Relaxed structures: Pm-3m CsPbF3(100) on Fd-3m Si(100)

5 cells of CsPbF3(100) on 8 of Si(100), with [02-1] along [001]; the film is strained by +1.2% and +1.2% in the plane and −0.4% along its normal. The learned potential PET-MAD placed the film on the substrate, for up to three pairs of terminations. DFT then relaxed up to 6 Å on each side of the interface, with the rest of the substrate held and the rest of the film rigid, and the same atoms of each slab alone.

The interface (20 Cs, 60 F, 16 H, 20 Pb and 136 Si atoms), relaxed in r2SCAN+rVV10:
252
Lattice="7.6806 7.6806 0 -7.6806 7.6806 0 0 0 56" pbc="T T F"
H -1.917 5.5 6.846
H 1.923 5.5 6.846
H -5.758 9.34 6.846
H -1.918 9.34 6.846
H 1.923 9.34 6.846
H 5.763 9.34 6.846
H -1.917 13.18 6.846
H 1.923 13.18 6.846
H -1.926 3.691 7.996
H 1.915 3.691 7.996
H -5.766 7.531 7.996
H -1.926 7.531 7.996
H 1.915 7.531 7.996
H 5.755 7.531 7.996
H -1.926 11.371 7.996
H 1.915 11.371 7.996
Si -1.92 2.223 8.22
Si 1.92 2.223 8.22
Si -5.761 6.063 8.22
Si -1.92 6.063 8.22
Si 1.92 6.063 8.22
Si 5.76 6.063 8.22
Si -1.92 9.904 8.22
Si 1.92 9.904 8.22
Si -0.001 1.895 9.511
Si -3.842 5.736 9.511
Si -0.001 5.736 9.511
Si 3.839 5.736 9.511
Si -3.842 9.576 9.511
Si -0.001 9.576 9.511
Si 3.839 9.576 9.511
Si -0.001 13.416 9.511
Si 0 3.818 10.868
Si -3.84 7.658 10.868
Si 0 7.658 10.868
Si 3.84 7.658 10.868
Si -3.84 11.499 10.868
Si 0 11.499 10.868
Si 3.84 11.498 10.868
Si 0 15.339 10.868
Si -1.92 3.842 12.224
Si 1.92 3.842 12.224
Si -5.761 7.683 12.224
Si -1.921 7.683 12.224
Si 1.92 7.683 12.224
Si 5.76 7.683 12.224
Si -1.92 11.523 12.224
Si 1.92 11.523 12.224
Si -1.92 1.92 13.578
Si 1.92 1.92 13.578
Si -5.76 5.76 13.578
Si -1.92 5.76 13.578
Si 1.92 5.76 13.578
Si 5.76 5.76 13.578
Si -1.92 9.601 13.578
Si 1.92 9.601 13.578
Si 0 1.92 14.936
Si -3.84 5.76 14.936
Si 0 5.76 14.936
Si 3.84 5.76 14.936
Si -3.84 9.601 14.936
Si 0 9.601 14.936
Si 3.84 9.601 14.936
Si 0 13.441 14.936
Si 0 0 16.294
Si -3.84 3.84 16.294
Si 0 3.84 16.294
Si 3.84 3.84 16.294
Si -3.84 7.681 16.294
Si 0 7.681 16.294
Si 3.84 7.681 16.294
Si 0 11.521 16.294
Si -1.92 3.84 17.652
Si 1.92 3.84 17.652
Si -5.76 7.681 17.652
Si -1.92 7.681 17.652
Si 1.92 7.681 17.652
Si 5.76 7.681 17.652
Si -1.92 11.521 17.652
Si 1.92 11.521 17.652
Si -1.92 1.92 19.009
Si 1.92 1.92 19.009
Si -5.76 5.76 19.009
Si -1.92 5.76 19.009
Si 1.92 5.76 19.009
Si 5.76 5.76 19.009
Si -1.92 9.601 19.009
Si 1.92 9.601 19.009
Si 0 1.92 20.367
Si -3.84 5.76 20.367
Si 0 5.76 20.367
Si 3.84 5.76 20.367
Si -3.84 9.601 20.367
Si 0 9.601 20.367
Si 3.84 9.601 20.367
Si 0 13.441 20.367
Si 0 0 21.725
Si -3.84 3.84 21.725
Si 0 3.84 21.725
Si 3.84 3.84 21.725
Si -3.84 7.681 21.725
Si 0 7.681 21.725
Si 3.84 7.681 21.725
Si 0 11.521 21.725
Si -1.92 3.84 23.083
Si 1.92 3.84 23.083
Si -5.76 7.681 23.083
Si -1.92 7.681 23.083
Si 1.92 7.681 23.083
Si 5.76 7.681 23.083
Si -1.92 11.521 23.083
Si 1.92 11.521 23.083
Si -1.92 1.92 24.44
Si 1.92 1.92 24.44
Si -5.76 5.76 24.44
Si -1.92 5.76 24.44
Si 1.92 5.76 24.44
Si 5.76 5.76 24.44
Si -1.92 9.601 24.44
Si 1.92 9.601 24.44
Si 3.836 5.74 25.731
Si -3.848 5.781 25.741
Si -3.851 9.595 25.739
Si 3.835 9.61 25.736
Si 0.007 1.913 25.868
Si 0.003 5.759 25.859
Si 0.006 9.608 25.864
Si 0.004 13.44 25.873
Si -3.795 3.856 27.048
Si 3.907 7.67 27.024
Si -3.816 7.69 27.067
Si -3.784 11.51 27.059
Si -0.008 3.844 27.266
Si -7.667 7.676 27.288
Si -0.048 7.683 27.256
Si -0.024 11.517 27.289
Si 2.018 3.791 28.532
Si -2.009 3.867 28.546
Si 1.992 7.662 28.502
Si 5.681 7.671 28.548
Si 2.016 11.57 28.535
Si -5.641 7.68 28.559
Si -2.036 7.706 28.56
Si -2.024 11.485 28.595
Si 3.079 5.741 29.235
Si 3.05 9.596 29.199
Si -4.84 5.773 29.712
Si -4.858 9.591 29.711
Si -2.462 5.771 29.837
Si 5.285 5.771 29.935
Si -2.491 9.588 29.942
Si 5.264 9.601 29.866
F -5.537 9.608 31.249
F -5.474 5.751 31.273
Cs 0.662 6.019 32.023
Cs -0.216 0.825 32.732
F -0.447 8.602 32.72
F -2.014 4.482 32.81
Cs 3.199 10.466 32.848
Cs -1.266 11.376 32.891
Cs -2.989 7.236 33.005
F 2.838 7.593 33.205
F 5.208 9.382 34.816
Pb -1.411 4.002 34.945
Pb 4.388 7.086 34.864
Pb 0.265 8.553 34.962
Pb -4.462 10.152 35.033
Pb 1.708 13.273 35.046
F -0.427 14.049 35.039
F 1.011 2.946 35.138
F -0.723 6.362 35.06
F 0.864 11.07 35.129
F 3.824 4.688 35.343
F -3.613 4.751 35.34
F -2.02 9.389 35.251
F -5.237 7.862 35.376
F 2.531 7.8 35.843
Cs 0.104 0.932 37.283
F -1.431 4.005 37.283
Cs 1.64 5.54 37.283
Cs -2.968 7.076 37.283
F 4.714 7.077 37.283
F 0.105 8.613 37.283
F -4.503 10.149 37.283
Cs 3.176 10.148 37.283
Cs -1.432 11.684 37.283
F 1.642 13.221 37.283
F 0.885 3.232 39.675
Pb -1.427 4.002 39.674
F -3.724 4.769 39.675
F 3.935 4.775 39.672
F -0.673 6.312 39.672
Pb 4.717 7.074 39.674
F -5.282 7.848 39.672
F 2.421 7.841 39.675
Pb 0.109 8.61 39.674
F -2.188 9.377 39.675
F 5.471 9.384 39.672
Pb -4.499 10.146 39.674
F 0.863 10.92 39.672
Pb 1.645 13.218 39.674
F -0.652 13.985 39.675
Cs 0.104 0.932 42.065
F -1.431 4.005 42.066
Cs 1.64 5.54 42.065
Cs -2.968 7.076 42.065
F 4.714 7.077 42.066
F 0.105 8.613 42.066
F -4.503 10.149 42.066
Cs 3.176 10.148 42.065
Cs -1.432 11.684 42.065
F 1.642 13.221 42.066
F 0.885 3.232 44.457
Pb -1.427 4.002 44.457
F -3.724 4.769 44.457
F 3.935 4.775 44.454
F -0.673 6.312 44.454
Pb 4.717 7.074 44.457
F -5.282 7.848 44.454
F 2.421 7.841 44.457
Pb 0.109 8.61 44.457
F -2.188 9.377 44.457
F 5.471 9.384 44.454
Pb -4.499 10.146 44.457
F 0.863 10.92 44.454
Pb 1.645 13.218 44.457
F -0.652 13.985 44.457
Cs 0.097 0.932 46.814
Cs 1.633 5.54 46.814
Cs -2.976 7.076 46.814
Cs 3.169 10.149 46.814
Cs -1.439 11.685 46.814
F -1.426 4.001 46.934
F 4.719 7.073 46.934
F 0.11 8.609 46.934
F -4.498 10.146 46.934
F 1.646 13.218 46.934
F 0.896 3.228 48.743
F -3.712 4.764 48.743
F 3.921 4.779 48.742
F -0.687 6.315 48.742
F 2.433 7.836 48.743
F -5.296 7.851 48.742
F -2.176 9.372 48.743
F 5.457 9.387 48.742
F 0.849 10.923 48.742
F -0.64 13.98 48.743
Pb -1.448 4.006 49.132
Pb 4.696 7.078 49.132
Pb 0.088 8.614 49.132
Pb -4.52 10.15 49.132
Pb 1.624 13.223 49.132

The strained slab of Pm-3m CsPbF3(100) alone (20 Cs, 60 F and 20 Pb atoms), relaxed in r2SCAN+rVV10:
100
Lattice="7.6806 7.6806 0 -7.6806 7.6806 0 0 0 30.24" pbc="T T F"
F -1.09 4.619 6.824
F 0.217 8.414 6.837
F -4.482 9.744 6.847
Cs 0.363 0.976 6.95
F 4.492 6.704 6.884
F 1.034 13.411 6.865
Cs -2.698 7.203 6.981
Cs 2.974 10.019 7.011
Cs 1.651 5.697 7.098
Cs -1.499 11.867 7.127
F 5.553 9.538 8.379
F -3.741 4.734 8.615
F 0.888 3.291 8.983
Pb -1.436 4.067 8.999
Pb 4.779 7.176 9.127
Pb -4.5 10.22 9.132
F 0.919 11.053 9.071
Pb 1.647 13.304 9.099
F 2.468 7.906 9.218
Pb 0.109 8.662 9.18
F -2.217 9.299 9.165
F 3.97 5.003 9.271
F -0.675 6.429 9.308
F -5.455 8.091 9.312
F -0.672 13.807 9.339
Cs 0.083 0.94 11.581
F -1.452 4.013 11.581
Cs 1.619 5.548 11.581
Cs -2.989 7.084 11.581
F 4.693 7.085 11.581
F 0.084 8.621 11.581
F -4.524 10.157 11.581
Cs 3.155 10.156 11.581
Cs -1.453 11.692 11.581
F 1.621 13.229 11.581
F 0.864 3.241 13.973
Pb -1.448 4.01 13.972
F -3.745 4.777 13.973
F 3.914 4.783 13.97
F -0.694 6.32 13.97
Pb 4.696 7.082 13.972
F 2.4 7.849 13.973
F -5.303 7.856 13.97
Pb 0.088 8.618 13.972
F -2.209 9.385 13.973
F 5.45 9.392 13.97
Pb -4.52 10.154 13.972
F 0.842 10.928 13.97
Pb 1.624 13.226 13.972
F -0.672 13.993 13.973
Cs 0.083 0.94 16.363
F -1.452 4.013 16.363
Cs 1.619 5.548 16.363
Cs -2.989 7.084 16.363
F 4.693 7.085 16.363
F 0.084 8.621 16.363
F -4.524 10.157 16.363
Cs 3.155 10.156 16.363
Cs -1.453 11.692 16.363
F 1.621 13.229 16.363
F 0.864 3.241 18.755
Pb -1.448 4.01 18.755
F -3.745 4.777 18.755
F 3.914 4.783 18.752
F -0.694 6.32 18.752
Pb 4.696 7.082 18.755
F 2.4 7.849 18.755
F -5.303 7.856 18.752
Pb 0.088 8.618 18.755
F -2.209 9.385 18.755
F 5.45 9.392 18.752
Pb -4.52 10.154 18.755
F 0.842 10.928 18.752
Pb 1.624 13.226 18.755
F -0.672 13.993 18.755
Cs 0.076 0.94 21.112
Cs 1.612 5.548 21.112
Cs -2.997 7.084 21.112
Cs 3.148 10.157 21.112
Cs -1.46 11.693 21.112
F -1.447 4.009 21.232
F 4.698 7.081 21.232
F 0.089 8.617 21.232
F -4.519 10.154 21.232
F 1.625 13.226 21.232
F 0.876 3.236 23.041
F -3.733 4.772 23.041
F 3.9 4.787 23.04
F -0.708 6.323 23.04
F 2.412 7.844 23.041
F -5.317 7.859 23.04
F -2.197 9.38 23.041
F 5.436 9.395 23.04
F 0.828 10.931 23.04
F -0.661 13.988 23.041
Pb -1.469 4.014 23.43
Pb 4.675 7.086 23.43
Pb 0.067 8.622 23.43
Pb -4.541 10.158 23.43
Pb 1.603 13.231 23.43

The interface (20 Cs, 60 F, 16 H, 20 Pb and 136 Si atoms), relaxed in r2SCAN+rVV10:
252
Lattice="7.6806 7.6806 0 -7.6806 7.6806 0 0 0 56" pbc="T T F"
H -1.917 5.5 6.716
H 1.923 5.5 6.716
H -5.758 9.34 6.716
H -1.918 9.34 6.716
H 1.923 9.34 6.716
H 5.763 9.34 6.716
H -1.917 13.18 6.716
H 1.923 13.18 6.716
H -1.926 3.691 7.866
H 1.915 3.691 7.866
H -5.766 7.531 7.866
H -1.926 7.531 7.866
H 1.915 7.531 7.866
H 5.755 7.531 7.866
H -1.926 11.371 7.866
H 1.915 11.371 7.866
Si -1.92 2.223 8.09
Si 1.92 2.223 8.09
Si -5.761 6.063 8.09
Si -1.92 6.063 8.09
Si 1.92 6.063 8.09
Si 5.76 6.063 8.09
Si -1.92 9.904 8.09
Si 1.92 9.904 8.09
Si -0.001 1.895 9.381
Si -3.842 5.736 9.381
Si -0.001 5.736 9.381
Si 3.839 5.736 9.381
Si -3.842 9.576 9.381
Si -0.001 9.576 9.381
Si 3.839 9.576 9.381
Si -0.001 13.416 9.381
Si 0 3.818 10.738
Si -3.84 7.658 10.738
Si 0 7.658 10.738
Si 3.84 7.658 10.738
Si -3.84 11.499 10.738
Si 0 11.499 10.738
Si 3.84 11.498 10.738
Si 0 15.339 10.738
Si -1.92 3.842 12.094
Si 1.92 3.842 12.094
Si -5.761 7.683 12.094
Si -1.921 7.683 12.094
Si 1.92 7.683 12.094
Si 5.76 7.683 12.094
Si -1.92 11.523 12.094
Si 1.92 11.523 12.094
Si -1.92 1.92 13.448
Si 1.92 1.92 13.448
Si -5.76 5.76 13.448
Si -1.92 5.76 13.448
Si 1.92 5.76 13.448
Si 5.76 5.76 13.448
Si -1.92 9.601 13.448
Si 1.92 9.601 13.448
Si 0 1.92 14.806
Si -3.84 5.76 14.806
Si 0 5.76 14.806
Si 3.84 5.76 14.806
Si -3.84 9.601 14.806
Si 0 9.601 14.806
Si 3.84 9.601 14.806
Si 0 13.441 14.806
Si 0 0 16.164
Si -3.84 3.84 16.164
Si 0 3.84 16.164
Si 3.84 3.84 16.164
Si -3.84 7.681 16.164
Si 0 7.681 16.164
Si 3.84 7.681 16.164
Si 0 11.521 16.164
Si -1.92 3.84 17.522
Si 1.92 3.84 17.522
Si -5.76 7.681 17.522
Si -1.92 7.681 17.522
Si 1.92 7.681 17.522
Si 5.76 7.681 17.522
Si -1.92 11.521 17.522
Si 1.92 11.521 17.522
Si -1.92 1.92 18.88
Si 1.92 1.92 18.88
Si -5.76 5.76 18.88
Si -1.92 5.76 18.88
Si 1.92 5.76 18.88
Si 5.76 5.76 18.88
Si -1.92 9.601 18.88
Si 1.92 9.601 18.88
Si 0 1.92 20.237
Si -3.84 5.76 20.237
Si 0 5.76 20.237
Si 3.84 5.76 20.237
Si -3.84 9.601 20.237
Si 0 9.601 20.237
Si 3.84 9.601 20.237
Si 0 13.441 20.237
Si 0 0 21.595
Si -3.84 3.84 21.595
Si 0 3.84 21.595
Si 3.84 3.84 21.595
Si -3.84 7.681 21.595
Si 0 7.681 21.595
Si 3.84 7.681 21.595
Si 0 11.521 21.595
Si -1.92 3.84 22.953
Si 1.92 3.84 22.953
Si -5.76 7.681 22.953
Si -1.92 7.681 22.953
Si 1.92 7.681 22.953
Si 5.76 7.681 22.953
Si -1.92 11.521 22.953
Si 1.92 11.521 22.953
Si -1.92 1.92 24.311
Si 1.92 1.92 24.311
Si -5.76 5.76 24.311
Si -1.92 5.76 24.311
Si 1.92 5.76 24.311
Si 5.76 5.76 24.311
Si -1.92 9.601 24.311
Si 1.92 9.601 24.311
Si 0.013 1.921 25.609
Si -0.01 5.742 25.61
Si 0.008 9.593 25.599
Si -0.008 13.452 25.6
Si -3.846 5.764 25.739
Si 3.83 5.766 25.737
Si -3.836 9.602 25.738
Si 3.846 9.607 25.74
Si -0.019 3.834 26.944
Si -0.007 7.672 26.922
Si 7.673 7.679 26.926
Si -0.007 11.519 26.904
Si 3.817 3.844 27.145
Si -3.818 3.85 27.155
Si -3.861 7.684 27.153
Si 3.854 7.686 27.15
Si 1.822 3.733 28.449
Si -1.815 3.873 28.448
Si -1.85 7.598 28.424
Si 5.872 7.636 28.41
Si -5.86 7.81 28.449
Si 1.838 7.782 28.417
Si 1.832 11.475 28.392
Si -1.85 11.632 28.403
Si 0.966 5.763 29.183
Si -0.97 9.623 29.15
Si 0.942 13.476 29.196
Si -1.157 1.899 29.583
Si -1.295 5.762 29.813
Si 1.29 9.643 29.781
Si -1.323 13.453 29.815
Si 1.262 1.925 29.893
F 5.833 9.515 31.085
Pb 4.856 6.92 32.625
Pb -4.49 10.101 32.579
Pb 1.729 13.238 32.618
Pb -1.271 4.311 32.676
Pb 0.302 8.642 32.689
F -3.504 4.88 33.041
F -5.221 7.907 33.029
F -1.904 9.347 32.976
F 1.001 10.955 33.037
F 2.68 7.736 33.075
F 1.155 3.34 33.152
F 4.129 4.906 33.155
F -0.411 13.968 33.204
F -0.556 6.263 33.469
F 5.03 7.339 34.83
F -4.344 10.065 34.84
F 1.895 13.213 34.812
F -1.45 3.667 34.86
F 0.424 8.833 34.911
Cs 0.276 0.975 35.013
Cs -2.939 7.203 34.983
Cs 3.29 10.203 34.977
Cs -1.278 11.612 34.95
Cs 1.864 5.565 35.059
F 1.03 3.26 37.289
Pb -1.282 4.03 37.289
F -3.578 4.797 37.289
F 4.08 4.803 37.286
F -0.528 6.339 37.286
Pb 4.863 7.102 37.289
F -5.136 7.876 37.286
F 2.566 7.869 37.289
Pb 0.255 8.638 37.289
F -2.042 9.405 37.289
F 5.617 9.412 37.286
Pb -4.354 10.174 37.289
F 1.008 10.948 37.286
Pb 1.791 13.246 37.289
F -0.506 14.013 37.289
Cs 0.25 0.959 39.68
F -1.285 4.032 39.68
Cs 1.786 5.568 39.68
Cs -2.823 7.104 39.68
F 4.86 7.105 39.68
F 0.251 8.641 39.68
F -4.357 10.177 39.68
Cs 3.322 10.176 39.68
Cs -1.286 11.712 39.68
F 1.787 13.249 39.68
F 1.03 3.26 42.072
Pb -1.282 4.03 42.071
F -3.578 4.797 42.072
F 4.08 4.803 42.069
F -0.528 6.339 42.069
Pb 4.863 7.102 42.071
F -5.136 7.876 42.069
F 2.566 7.869 42.072
Pb 0.255 8.638 42.071
F -2.042 9.405 42.072
F 5.617 9.412 42.069
Pb -4.354 10.174 42.071
F 1.008 10.948 42.069
Pb 1.791 13.246 42.071
F -0.506 14.013 42.072
Cs 0.25 0.959 44.462
F -1.285 4.032 44.462
Cs 1.786 5.568 44.462
Cs -2.823 7.104 44.462
F 4.86 7.105 44.462
F 0.251 8.641 44.462
F -4.357 10.177 44.462
Cs 3.322 10.176 44.462
Cs -1.286 11.712 44.462
F 1.787 13.249 44.462
Pb -1.28 4.037 46.946
Pb 4.865 7.109 46.946
Pb 0.256 8.645 46.946
Pb -4.352 10.181 46.946
Pb 1.792 13.253 46.946
F 1.035 3.248 46.974
F -3.573 4.784 46.974
F 4.066 4.819 46.963
F -0.542 6.355 46.963
F -5.151 7.891 46.963
F 2.571 7.856 46.974
F -2.037 9.392 46.974
F 5.602 9.427 46.963
F 0.994 10.963 46.963
F -0.501 14.001 46.974
Cs 0.245 0.964 49.018
Cs 1.782 5.573 49.018
Cs -2.827 7.109 49.018
Cs 3.318 10.181 49.018
Cs -1.291 11.717 49.018
F -1.306 4.043 49.259
F 4.839 7.115 49.259
F 0.23 8.651 49.259
F -4.378 10.187 49.259
F 1.766 13.259 49.259

The strained slab of Pm-3m CsPbF3(100) alone (20 Cs, 60 F and 20 Pb atoms), relaxed in r2SCAN+rVV10:
100
Lattice="7.6806 7.6806 0 -7.6806 7.6806 0 0 0 30.24" pbc="T T F"
Pb -1.319 4.046 6.795
Pb 4.826 7.117 6.798
Pb 0.218 8.655 6.798
Pb -4.39 10.188 6.799
Pb 1.753 13.266 6.793
F 1.089 3.242 7.197
F -3.517 4.777 7.198
F 4.084 4.907 7.198
F -0.527 6.443 7.198
F 2.624 7.846 7.2
F -5.135 7.978 7.194
F -1.986 9.384 7.193
F 5.614 9.52 7.196
F 1.011 11.053 7.19
F -0.447 13.992 7.187
F -1.217 4.083 8.994
F 4.935 7.159 8.994
F 0.314 8.701 8.996
F -4.289 10.225 8.996
F 1.849 13.299 8.991
Cs 0.225 0.981 9.108
Cs 1.762 5.581 9.106
Cs -2.839 7.117 9.106
Cs 3.304 10.198 9.112
Cs -1.293 11.729 9.106
F 1.036 3.277 11.477
Pb -1.276 4.046 11.477
F -3.573 4.813 11.477
F 4.086 4.82 11.474
F -0.522 6.356 11.474
Pb 4.869 7.119 11.477
F -5.131 7.892 11.474
F 2.572 7.886 11.477
Pb 0.26 8.655 11.477
F -2.036 9.422 11.477
F 5.622 9.428 11.474
Pb -4.348 10.191 11.477
F 1.014 10.964 11.474
Pb 1.796 13.263 11.477
F -0.5 14.03 11.477
Cs 0.255 0.976 13.867
F -1.279 4.049 13.868
Cs 1.791 5.585 13.867
Cs -2.817 7.121 13.867
F 4.865 7.121 13.868
F 0.257 8.658 13.868
F -4.352 10.194 13.868
Cs 3.328 10.193 13.867
Cs -1.281 11.729 13.867
F 1.793 13.266 13.868
F 1.036 3.277 16.26
Pb -1.276 4.046 16.259
F -3.573 4.813 16.26
F 4.086 4.82 16.257
F -0.522 6.356 16.257
Pb 4.869 7.119 16.259
F -5.131 7.892 16.257
F 2.572 7.886 16.26
Pb 0.26 8.655 16.259
F -2.036 9.422 16.26
F 5.622 9.428 16.257
Pb -4.348 10.191 16.259
F 1.014 10.964 16.257
Pb 1.796 13.263 16.259
F -0.5 14.03 16.26
Cs 0.255 0.976 18.65
Cs 1.791 5.585 18.65
Cs -2.817 7.121 18.65
Cs 3.328 10.193 18.65
Cs -1.281 11.729 18.65
F -1.279 4.049 18.65
F 4.865 7.121 18.65
F 0.257 8.658 18.65
F -4.352 10.194 18.65
F 1.793 13.266 18.65
Pb -1.274 4.054 21.133
Pb 4.87 7.126 21.133
Pb 0.262 8.662 21.133
Pb -4.346 10.198 21.133
Pb 1.798 13.27 21.133
F 1.04 3.265 21.162
F -3.568 4.801 21.162
F 4.072 4.836 21.151
F -0.537 6.372 21.151
F -5.145 7.908 21.151
F 2.576 7.873 21.162
F -2.032 9.409 21.162
F 5.608 9.444 21.151
F 0.999 10.98 21.151
F -0.496 14.018 21.162
Cs 0.251 0.981 23.206
Cs 1.787 5.59 23.206
Cs -2.821 7.126 23.206
Cs 3.323 10.198 23.206
Cs -1.285 11.734 23.206
F -1.3 4.059 23.447
F 4.844 7.132 23.447
F 0.236 8.668 23.447
F -4.372 10.204 23.447
F 1.772 13.276 23.447
